Relaxed structures: KAgPo

In KAgPo, every K atom was replaced by Na, Rb or Cs. Each began in the structure of KAgPo, and the atoms and the lattice relaxed within its symmetry.

KAgPo (P4/nmm), relaxed in PBEsol (VASP):
{"group": "P4/nmm", "origin": 2, "cell": {"a": 4.866, "c": 7.977}, "sites": [["Ag", "2a", 0.25, 0.75, 0], ["K", "2c", 0.25, 0.25, 0.6777], ["Po", "2c", 0.25, 0.25, 0.2127]]}

KAgPo (P4/nmm), relaxed in SOGGA (VASP):
{"group": "P4/nmm", "origin": 2, "cell": {"a": 4.834, "c": 7.966}, "sites": [["Ag", "2a", 0.25, 0.75, 0], ["K", "2c", 0.25, 0.25, 0.6777], ["Po", "2c", 0.25, 0.25, 0.2125]]}

KAgPo (P4/nmm), relaxed in PBEsol+D3(BJ)-ATM+SOC (our DFT code):
{"group": "P4/nmm", "origin": 2, "cell": {"a": 4.75, "c": 7.843}, "sites": [["Ag", "2a", 0.25, 0.75, 0], ["K", "2c", 0.25, 0.25, 0.6742], ["Po", "2c", 0.25, 0.25, 0.2229]]}

KAgPo (P4/nmm), relaxed in rSCAN (VASP):
{"group": "P4/nmm", "origin": 2, "cell": {"a": 4.955, "c": 8.038}, "sites": [["Ag", "2a", 0.25, 0.75, 0], ["K", "2c", 0.25, 0.25, 0.6792], ["Po", "2c", 0.25, 0.25, 0.215]]}

KAgPo (P4/nmm), relaxed in HSE06 (our DFT code):
{"group": "P4/nmm", "origin": 2, "cell": {"a": 4.97, "c": 8.072}, "sites": [["Ag", "2a", 0.25, 0.75, 0], ["K", "2c", 0.25, 0.25, 0.6779], ["Po", "2c", 0.25, 0.25, 0.2135]]}

KAgPo (P4/nmm), relaxed in LDA (CP2K):
{"group": "P4/nmm", "origin": 2, "cell": {"a": 4.801, "c": 7.808}, "sites": [["Ag", "2a", 0.25, 0.75, 0], ["K", "2c", 0.25, 0.25, 0.6807], ["Po", "2c", 0.25, 0.25, 0.2202]]}

NaAgPo (P4/nmm), relaxed in PBEsol (VASP):
{"group": "P4/nmm", "origin": 2, "cell": {"a": 4.614, "c": 7.458}, "sites": [["Ag", "2a", 0.25, 0.75, 0], ["Na", "2c", 0.25, 0.25, 0.6882], ["Po", "2c", 0.25, 0.25, 0.2488]]}

NaAgPo (P4/nmm), relaxed in SOGGA (VASP):
{"group": "P4/nmm", "origin": 2, "cell": {"a": 4.583, "c": 7.435}, "sites": [["Ag", "2a", 0.25, 0.75, 0], ["Na", "2c", 0.25, 0.25, 0.6888], ["Po", "2c", 0.25, 0.25, 0.2496]]}

NaAgPo (P4/nmm), relaxed in PBEsol+D3(BJ)-ATM+SOC (our DFT code):
{"group": "P4/nmm", "origin": 2, "cell": {"a": 4.503, "c": 7.345}, "sites": [["Ag", "2a", 0.25, 0.75, 0], ["Na", "2c", 0.25, 0.25, 0.6909], ["Po", "2c", 0.25, 0.25, 0.2608]]}

NaAgPo (P4/nmm), relaxed in rSCAN (VASP):
{"group": "P4/nmm", "origin": 2, "cell": {"a": 4.655, "c": 7.598}, "sites": [["Ag", "2a", 0.25, 0.75, 0], ["Na", "2c", 0.25, 0.25, 0.6846], ["Po", "2c", 0.25, 0.25, 0.2502]]}

NaAgPo (P4/nmm), relaxed in HSE06 (our DFT code):
{"group": "P4/nmm", "origin": 2, "cell": {"a": 4.671, "c": 7.622}, "sites": [["Ag", "2a", 0.25, 0.75, 0], ["Na", "2c", 0.25, 0.25, 0.6818], ["Po", "2c", 0.25, 0.25, 0.248]]}

NaAgPo (P4/nmm), relaxed in LDA (CP2K):
{"group": "P4/nmm", "origin": 2, "cell": {"a": 4.595, "c": 7.148}, "sites": [["Ag", "2a", 0.25, 0.75, 0], ["Na", "2c", 0.25, 0.25, 0.7071], ["Po", "2c", 0.25, 0.25, 0.2597]]}

RbAgPo (P4/nmm), relaxed in PBEsol (VASP):
{"group": "P4/nmm", "origin": 2, "cell": {"a": 4.982, "c": 8.172}, "sites": [["Ag", "2a", 0.25, 0.75, 0], ["Po", "2c", 0.25, 0.25, 0.1988], ["Rb", "2c", 0.25, 0.25, 0.6757]]}

RbAgPo (P4/nmm), relaxed in SOGGA (VASP):
{"group": "P4/nmm", "origin": 2, "cell": {"a": 4.947, "c": 8.156}, "sites": [["Ag", "2a", 0.25, 0.75, 0], ["Po", "2c", 0.25, 0.25, 0.1987], ["Rb", "2c", 0.25, 0.25, 0.6751]]}

RbAgPo (P4/nmm), relaxed in PBEsol+D3(BJ)-ATM+SOC (our DFT code):
{"group": "P4/nmm", "origin": 2, "cell": {"a": 4.856, "c": 8.069}, "sites": [["Ag", "2a", 0.25, 0.75, 0], ["Po", "2c", 0.25, 0.25, 0.2076], ["Rb", "2c", 0.25, 0.25, 0.6696]]}

RbAgPo (P4/nmm), relaxed in rSCAN (VASP):
{"group": "P4/nmm", "origin": 2, "cell": {"a": 5.089, "c": 8.24}, "sites": [["Ag", "2a", 0.25, 0.75, 0], ["Po", "2c", 0.25, 0.25, 0.1999], ["Rb", "2c", 0.25, 0.25, 0.6774]]}

RbAgPo (P4/nmm), relaxed in HSE06 (our DFT code):
{"group": "P4/nmm", "origin": 2, "cell": {"a": 5.083, "c": 8.315}, "sites": [["Ag", "2a", 0.25, 0.75, 0], ["Po", "2c", 0.25, 0.25, 0.1995], ["Rb", "2c", 0.25, 0.25, 0.675]]}

RbAgPo (P4/nmm), relaxed in LDA (CP2K):
{"group": "P4/nmm", "origin": 2, "cell": {"a": 4.914, "c": 8.058}, "sites": [["Ag", "2a", 0.25, 0.75, 0], ["Po", "2c", 0.25, 0.25, 0.2038], ["Rb", "2c", 0.25, 0.25, 0.6746]]}

CsAgPo (P4/nmm), relaxed in PBEsol (VASP):
{"group": "P4/nmm", "origin": 2, "cell": {"a": 5.08, "c": 8.463}, "sites": [["Ag", "2a", 0.25, 0.75, 0], ["Cs", "2c", 0.25, 0.25, 0.6725], ["Po", "2c", 0.25, 0.25, 0.1831]]}

CsAgPo (P4/nmm), relaxed in SOGGA (VASP):
{"group": "P4/nmm", "origin": 2, "cell": {"a": 5.042, "c": 8.435}, "sites": [["Ag", "2a", 0.25, 0.75, 0], ["Cs", "2c", 0.25, 0.25, 0.6722], ["Po", "2c", 0.25, 0.25, 0.1834]]}

CsAgPo (P4/nmm), relaxed in PBEsol+D3(BJ)-ATM+SOC (our DFT code):
{"group": "P4/nmm", "origin": 2, "cell": {"a": 4.945, "c": 8.346}, "sites": [["Ag", "2a", 0.25, 0.75, 0], ["Cs", "2c", 0.25, 0.25, 0.6623], ["Po", "2c", 0.25, 0.25, 0.192]]}

CsAgPo (P4/nmm), relaxed in rSCAN (VASP):
{"group": "P4/nmm", "origin": 2, "cell": {"a": 5.211, "c": 8.564}, "sites": [["Ag", "2a", 0.25, 0.75, 0], ["Cs", "2c", 0.25, 0.25, 0.6731], ["Po", "2c", 0.25, 0.25, 0.1825]]}

CsAgPo (P4/nmm), relaxed in LDA (CP2K):
{"group": "P4/nmm", "origin": 2, "cell": {"a": 5.063, "c": 8.281}, "sites": [["Ag", "2a", 0.25, 0.75, 0], ["Cs", "2c", 0.25, 0.25, 0.6731], ["Po", "2c", 0.25, 0.25, 0.1863]]}
